Relaxed point defects in Cs2SiSb2 (Ibam)

Each is one defect in a periodic cell, named by the atoms that it adds and removes. Nearby atoms may have rearranged, and its site needn't be the most stable one. Unless it was free, the lattice is the bulk crystal's, which may come from another functional.

Cs in place of one Sb atom (Cs21Sb19Si10, charge +4), loosely relaxed in r2SCAN+rVV10:
50
Lattice="-3.9547 7.5961 10.52 3.9547 7.5961 -10.52 -11.8641 7.5961 -3.5067" pbc="T T T"
Si -8.14 14.88 -11.941
Sb -9.088 16.767 -10.589
Cs 1.071 9.581 -10.501
Sb -6.702 13.625 -10.389
Si -7.846 15.322 -8.727
Cs -9.003 9.836 -7.335
Sb -9.108 13.768 -7.054
Sb -5.18 9.086 -7.027
Cs -1.359 9.773 -6.985
Cs -5.176 13.061 -6.961
Sb -6.603 16.731 -6.97
Si -3.96 7.587 -5.263
Si -7.872 15.227 -5.273
Cs -2.829 12.925 -3.622
Cs -10.736 13.61 -3.573
Cs -1.413 5.451 -3.497
Sb -5.261 6.144 -3.508
Sb -2.651 9.003 -3.481
Cs -10.514 9.746 -3.48
Cs 1.283 9.708 -3.488
Cs -6.307 9.823 -3.51
Sb -6.786 13.626 -3.546
Sb -9.042 16.772 -3.539
Cs -5.212 17.332 -3.504
Cs -9.093 20.538 -3.521
Si -7.897 15.187 -1.785
Si -3.964 7.542 -1.74
Cs -13.089 13.11 -0.082
Sb -9.146 13.696 -0.064
Cs -10.474 17.288 -0.087
Cs -6.593 5.392 0.015
Sb -2.789 6.011 0.028
Sb -5.197 9.04 0.016
Cs -1.327 9.743 -0.045
Cs -5.255 13.028 0.015
Sb -0.997 13.637 -0.005
Sb -6.691 16.658 -0.017
Cs -9.034 9.817 0.3
Si -7.924 15.174 1.735
Si -3.931 7.589 1.758
Sb -2.637 9.132 3.429
Cs -6.546 9.77 3.54
Cs -10.518 13.062 3.482
Sb -6.692 13.703 3.497
Sb -5.121 6.167 3.599
Cs -2.875 13.008 3.701
Si -3.861 7.752 5.226
Sb -2.701 6.049 6.87
Sb -5.077 9.183 7.106
Si -4.124 7.289 8.451

Cs in place of one Sb atom (Cs21Sb19Si10, charge +1, atomic moments summing to 0.4 μB), relaxed in r2SCAN+rVV10:
50
Lattice="-3.9547 7.5961 10.52 3.9547 7.5961 -10.52 -11.8641 7.5961 -3.5067" pbc="T T T"
Si -7.644 15.217 -12.27
Sb -9.138 16.617 -10.55
Cs 1.146 9.539 -10.442
Sb -6.706 13.602 -10.387
Si -7.948 15.156 -8.725
Cs -10.514 17.336 -7.055
Sb -5.178 9.046 -6.991
Cs -1.303 9.741 -6.952
Cs -5.279 13.036 -6.968
Sb -6.653 16.642 -6.989
Sb -9.225 13.735 -6.892
Si -3.934 7.538 -5.258
Si -7.905 15.232 -5.217
Cs -10.759 10.372 -3.781
Cs -1.337 5.365 -3.581
Sb -5.236 6.079 -3.524
Sb -2.633 8.965 -3.482
Cs -6.347 9.769 -3.497
Cs -2.664 12.976 -3.529
Sb -6.839 13.609 -3.477
Sb -8.887 16.938 -3.477
Cs -5.128 17.265 -3.512
Cs -10.866 14.034 -3.403
Cs -9.235 20.755 -3.443
Si -3.953 7.494 -1.76
Si -7.882 15.234 -1.734
Cs -6.663 5.378 0.004
Sb -2.82 5.933 -0.004
Sb -5.206 8.991 -0.019
Cs -1.385 9.831 -0.044
Cs -5.266 12.987 0.019
Sb -9.166 13.713 -0.039
Sb -1.185 13.728 0.04
Sb -6.631 16.646 0.046
Cs -10.441 17.375 -0.034
Cs -9.178 9.642 0.184
Si -3.958 7.519 1.735
Si -7.912 15.156 1.758
Cs -13.021 17.322 3.149
Sb -2.637 9.017 3.413
Cs -1.322 5.349 3.506
Sb -5.215 6.137 3.547
Cs -6.55 9.745 3.497
Cs -10.528 12.976 3.502
Cs -2.604 13.053 3.481
Sb -6.647 13.681 3.492
Si -3.876 7.617 5.234
Sb -2.632 6.027 6.907
Sb -5.11 9.063 7.05
Si -3.94 7.369 8.651

Cs in place of one Sb atom (Cs21Sb19Si10, charge +3, atomic moments summing to 0.4 μB), loosely relaxed in r2SCAN+rVV10:
50
Lattice="-3.9547 7.5961 10.52 3.9547 7.5961 -10.52 -11.8641 7.5961 -3.5067" pbc="T T T"
Si -7.919 14.945 -11.99
Cs 1.044 9.615 -10.491
Sb -9.112 16.67 -10.549
Sb -6.681 13.556 -10.315
Si -7.872 15.248 -8.694
Sb -5.185 9.076 -7.02
Cs -1.339 9.775 -6.975
Sb -9.162 13.767 -6.973
Sb -6.622 16.704 -6.962
Cs -5.217 13.048 -6.903
Si -3.944 7.579 -5.273
Si -7.886 15.238 -5.234
Cs -2.739 12.943 -3.617
Cs -1.388 5.418 -3.537
Sb -5.254 6.142 -3.522
Sb -2.635 8.996 -3.497
Cs 1.31 9.73 -3.494
Cs -10.738 9.847 -3.527
Cs -6.32 9.831 -3.521
Cs -10.728 13.655 -3.522
Sb -6.765 13.655 -3.503
Sb -9.034 16.815 -3.502
Cs -5.208 17.339 -3.505
Cs -9.164 20.605 -3.482
Si -3.954 7.547 -1.763
Si -7.901 15.21 -1.757
Cs -13.135 13.034 -0.097
Cs -10.487 17.279 -0.052
Cs -6.61 5.414 0.007
Sb -2.765 6.02 -0.006
Sb -5.187 9.05 -0.016
Cs -1.325 9.789 -0.049
Cs -5.248 13.042 0.009
Sb -9.141 13.689 -0.046
Sb -1.081 13.759 0.009
Sb -6.7 16.678 0.008
Cs -9.079 9.746 0.279
Si -3.943 7.576 1.724
Si -7.918 15.171 1.745
Cs -12.997 17.414 3.178
Sb -2.639 9.089 3.403
Sb -5.183 6.165 3.538
Cs -6.544 9.784 3.509
Cs -10.498 13.038 3.488
Sb -6.654 13.707 3.489
Cs -2.752 13.02 3.634
Si -3.865 7.684 5.19
Sb -2.632 6.048 6.846
Sb -5.11 9.096 7.05
Si -4.039 7.299 8.472

Sb in place of one Si atom (Cs40Sb41Si19, charge +1), relaxed in r2SCAN+rVV10:
100
Lattice="7.9094 -15.1922 0 15.8188 0 7.0133 -11.8641 -7.5961 10.52" pbc="T T T"
Sb 7.91 -15.191 1.751
Si 3.956 -7.599 1.753
Sb 14.563 -13.712 3.508
Cs 2.614 -13.027 3.519
Cs 6.625 -9.683 3.503
Sb 2.725 -9.1 3.5
Sb 10.614 -9.082 3.503
Sb 5.181 -6.097 3.502
Cs 1.285 -5.508 3.502
Cs 9.219 -5.443 3.505
Cs 5.293 -2.171 3.522
Cs 5.207 -17.363 3.574
Cs 10.616 -13.018 3.573
Sb 6.669 -13.594 3.694
Sb 1.25 -1.591 3.695
Si 3.951 -7.599 5.248
Si -0.001 -15.198 5.269
Si 15.819 -15.191 5.26
Si 11.859 -7.601 5.259
Si 7.911 -15.191 5.371
Sb 14.57 -1.599 6.828
Cs 21.02 -13.017 6.945
Cs 2.629 -17.348 7.038
Sb -1.255 -16.677 7.027
Sb 14.563 -16.668 7.016
Sb 1.245 -13.71 7.018
Sb 17.082 -13.719 7.012
Cs -2.644 -13.038 7.02
Cs 13.19 -13.033 7.04
Cs 1.299 -9.751 6.998
Cs 9.205 -9.739 7.015
Cs 17.121 -9.748 7.019
Sb -2.707 -9.077 7.005
Sb 5.205 -9.088 6.99
Sb 13.098 -9.094 7.009
Sb -5.196 -6.113 7.005
Sb 2.704 -6.107 6.992
Sb 10.628 -6.111 7.014
Sb 18.53 -6.109 7.02
Cs -1.302 -5.457 7.007
Cs 6.602 -5.45 6.993
Cs 14.525 -5.512 7.01
Cs 10.526 -2.177 6.998
Cs 10.609 -17.342 7.148
Sb 6.679 -16.702 7.075
Sb 9.14 -13.682 7.076
Cs 5.197 -13.047 7.159
Si 3.953 -7.601 8.728
Si -0.002 -15.188 8.773
Si 7.909 -15.192 8.824
Si 15.822 -15.193 8.769
Si -3.954 -7.597 8.761
Si 11.864 -7.604 8.766
Sb -2.711 -21.19 10.33
Cs 1.339 -20.616 10.507
Cs -2.66 -17.277 10.525
Cs 13.185 -17.346 10.544
Sb -6.662 -16.682 10.526
Sb 1.241 -16.678 10.523
Sb 17.071 -16.673 10.525
Sb -1.241 -13.698 10.529
Sb 14.571 -13.716 10.528
Cs -5.255 -13.043 10.52
Cs 2.641 -13.043 10.539
Cs -9.158 -9.768 10.454
Cs -1.327 -9.753 10.491
Cs 14.508 -9.758 10.521
Cs 6.615 -9.748 10.481
Sb -5.212 -9.072 10.517
Sb 2.708 -9.088 10.477
Sb 10.613 -9.081 10.519
Sb -2.698 -6.12 10.514
Sb 5.197 -6.114 10.475
Sb 13.119 -6.113 10.509
Cs 1.294 -5.451 10.485
Cs 9.231 -5.448 10.491
Cs 5.258 -17.347 10.563
Sb 9.159 -16.682 10.558
Sb 6.66 -13.705 10.561
Cs 10.565 -13.038 10.557
Si 3.952 -7.6 12.217
Si 0.004 -15.191 12.278
Si 7.912 -15.193 12.305
Si -3.959 -7.594 12.269
Si 11.866 -7.594 12.265
Cs 1.256 -9.745 13.896
Cs 6.662 -5.453 13.876
Sb 10.631 -21.282 13.968
Cs 6.586 -20.63 14.001
Cs 2.647 -17.342 14.032
Cs 10.57 -17.334 14.039
Sb 6.667 -16.682 14.048
Sb 1.248 -13.709 14.035
Sb 9.157 -13.705 14.047
Cs 5.253 -13.057 14.04
Cs 9.237 -9.755 14.006
Sb -2.705 -9.074 14.021
Sb 5.188 -9.105 13.969
Si 3.953 -7.598 15.673
Si 7.912 -15.193 15.793

Si in place of one Sb atom (Cs40Sb39Si21, charge -1), relaxed in r2SCAN+rVV10:
100
Lattice="7.9094 -15.1922 0 15.8188 0 7.0133 -11.8641 -7.5961 10.52" pbc="T T T"
Si 7.976 -15.109 1.602
Si 3.958 -7.593 1.756
Cs 10.508 -13.066 3.327
Cs 5.304 -17.327 3.449
Sb 6.694 -13.703 3.461
Sb 14.573 -13.705 3.504
Cs 2.673 -13.061 3.482
Cs 6.588 -9.758 3.499
Sb 2.696 -9.065 3.514
Sb 10.621 -9.09 3.515
Sb 5.214 -6.117 3.51
Cs 1.331 -5.412 3.505
Cs 9.219 -5.443 3.511
Cs 5.237 -2.128 3.5
Sb 1.26 -1.464 3.465
Si 7.924 -15.192 5.213
Si 15.815 -15.195 5.257
Si -3.958 -7.593 5.266
Si 3.957 -7.591 5.268
Si 11.864 -7.593 5.262
Cs 2.661 -17.347 6.99
Cs 10.542 -17.339 6.966
Sb -1.24 -16.688 7.006
Sb 6.664 -16.668 6.991
Sb 14.57 -16.682 7.013
Sb 1.25 -13.71 7.012
Sb 9.171 -13.716 6.985
Sb 17.051 -13.698 7.006
Cs 13.143 -13.055 6.971
Cs -2.653 -13.046 7.018
Cs 5.29 -13.033 6.97
Cs 21.11 -13.033 7.013
Cs 1.318 -9.751 7.031
Cs 9.223 -9.76 7.017
Cs 17.139 -9.75 7.018
Sb -2.707 -9.082 7.015
Sb 5.207 -9.074 7.021
Sb 13.123 -9.071 7.016
Sb -5.206 -6.112 7.026
Sb 2.715 -6.11 7.03
Sb 10.61 -6.113 7.02
Sb 18.531 -6.107 7.016
Cs -1.311 -5.439 7.007
Cs 6.597 -5.442 7.028
Cs 14.499 -5.433 7.007
Cs 10.567 -2.141 7.013
Sb 14.528 -1.483 7.015
Si 7.911 -15.188 8.743
Si -0.003 -15.203 8.764
Si 15.814 -15.188 8.761
Si -3.953 -7.597 8.771
Si 3.962 -7.595 8.791
Si 11.863 -7.593 8.771
Si -2.778 -21.382 10.517
Cs 1.209 -20.699 10.52
Cs -2.619 -17.501 10.527
Cs 13.178 -17.351 10.529
Cs 5.266 -17.346 10.512
Sb -6.659 -16.671 10.517
Sb 1.255 -16.684 10.515
Sb 9.157 -16.671 10.505
Sb 17.075 -16.671 10.508
Sb -1.271 -13.741 10.52
Sb 6.668 -13.705 10.511
Sb 14.574 -13.703 10.518
Cs -5.268 -13.042 10.516
Cs 2.629 -13.039 10.514
Cs 10.547 -13.041 10.494
Cs -9.251 -9.688 10.519
Cs -1.288 -9.742 10.541
Cs 14.519 -9.742 10.52
Sb -5.189 -9.092 10.523
Sb 2.706 -9.068 10.547
Sb 10.616 -9.08 10.526
Sb -2.728 -6.095 10.522
Sb 5.217 -6.116 10.544
Sb 13.095 -6.095 10.524
Cs 6.592 -9.747 10.56
Cs 1.335 -5.439 10.567
Cs 9.201 -5.45 10.564
Si -0.002 -15.206 12.273
Si 7.913 -15.191 12.266
Si 15.824 -15.194 12.268
Si -3.955 -7.595 12.275
Si 3.967 -7.591 12.319
Cs 6.627 -20.66 14.039
Cs 2.65 -17.351 14.016
Cs 10.544 -17.357 14.03
Sb 6.65 -16.662 14.024
Sb 1.243 -13.705 14.02
Sb 9.169 -13.713 14.019
Cs 5.285 -13.012 14.035
Cs 9.193 -9.727 14.042
Sb -2.708 -9.084 14.025
Sb 10.647 -21.3 14.075
Cs 1.353 -9.729 14.09
Sb 5.209 -9.064 14.063
Cs 6.56 -5.466 14.196
Si 7.911 -15.186 15.777
Si 4.021 -7.516 15.929

One Cs vacancy (Cs39Sb40Si20, charge -1), relaxed in r2SCAN+rVV10:
99
Lattice="7.9094 -15.1922 0 15.8188 0 7.0133 -11.8641 -7.5961 10.52" pbc="T T T"
Si 7.893 -15.193 1.746
Si 3.898 -7.574 1.746
Cs 6.733 -9.712 3.269
Cs 10.505 -12.98 3.435
Cs 5.263 -17.347 3.512
Sb 6.645 -13.721 3.515
Sb 14.56 -13.708 3.503
Cs 2.638 -13.037 3.509
Sb 2.711 -9.089 3.511
Sb 10.631 -9.081 3.522
Sb 5.18 -6.103 3.494
Cs 9.228 -5.47 3.483
Cs 1.288 -5.442 3.517
Cs 5.254 -2.146 3.508
Sb 1.248 -1.478 3.503
Si 0.014 -15.186 5.264
Si 7.91 -15.195 5.261
Si 15.811 -15.191 5.257
Si 3.953 -7.596 5.253
Si 11.865 -7.588 5.255
Cs 2.638 -17.332 7.031
Cs 10.55 -17.34 7.019
Sb -1.222 -16.68 6.999
Sb 6.667 -16.679 7.021
Sb 14.563 -16.668 7.016
Sb 1.256 -13.71 7.024
Sb 9.162 -13.71 7.009
Sb 17.064 -13.702 6.999
Cs -2.633 -13.068 7.035
Cs 5.261 -13.033 7.007
Cs 13.165 -13.033 7.002
Cs 21.103 -12.997 7.016
Cs 1.307 -9.759 7.019
Cs 9.216 -9.736 6.986
Cs 17.064 -9.738 7.013
Sb -2.717 -9.083 7.015
Sb 5.205 -9.079 6.992
Sb 13.102 -9.07 7.024
Sb -5.215 -6.112 7.023
Sb 2.706 -6.112 7.016
Sb 10.613 -6.102 7.02
Sb 18.477 -6.07 7.01
Cs -1.321 -5.448 7.02
Cs 6.594 -5.445 7.001
Cs 14.48 -5.435 6.998
Cs 10.544 -2.146 7.009
Sb 14.535 -1.481 7.014
Si -0.024 -15.213 8.776
Si 7.919 -15.194 8.773
Si 15.818 -15.181 8.762
Si -3.97 -7.603 8.771
Si 3.961 -7.599 8.759
Si 11.855 -7.588 8.772
Sb -2.753 -21.283 10.518
Cs 1.255 -20.614 10.521
Cs 5.25 -17.336 10.521
Sb -6.787 -16.683 10.519
Sb 1.24 -16.681 10.519
Sb 9.163 -16.68 10.536
Sb 17.072 -16.667 10.507
Sb -1.272 -13.735 10.52
Sb 6.668 -13.708 10.518
Sb 14.578 -13.698 10.518
Cs -5.241 -13.144 10.516
Cs 2.605 -13.055 10.515
Cs 10.554 -13.046 10.525
Cs -1.321 -9.767 10.519
Cs -9.24 -9.726 10.518
Cs 6.59 -9.748 10.512
Cs 14.495 -9.745 10.526
Sb -5.214 -9.093 10.523
Sb 2.703 -9.079 10.513
Sb 10.603 -9.074 10.523
Sb -2.729 -6.112 10.519
Sb 5.205 -6.115 10.52
Sb 13.101 -6.108 10.533
Cs 1.311 -5.435 10.533
Cs 9.208 -5.436 10.535
Cs 13.177 -17.331 10.552
Si -0.028 -15.216 12.263
Si 7.915 -15.196 12.278
Si -3.97 -7.6 12.272
Si 3.95 -7.597 12.271
Si 11.85 -7.595 12.28
Sb 10.595 -21.319 14.021
Cs 6.594 -20.636 14.024
Cs 2.629 -17.333 14.004
Sb 6.675 -16.691 14.021
Sb 1.249 -13.712 14.013
Sb 9.137 -13.7 14.035
Cs 5.237 -13.043 14.006
Cs 1.31 -9.766 14.025
Cs 9.209 -9.745 14.034
Sb -2.716 -9.082 14.023
Sb 5.202 -9.074 14.025
Cs 6.548 -5.386 14.093
Cs 10.693 -17.308 14.263
Si 7.854 -15.17 15.783
Si 3.939 -7.599 15.786
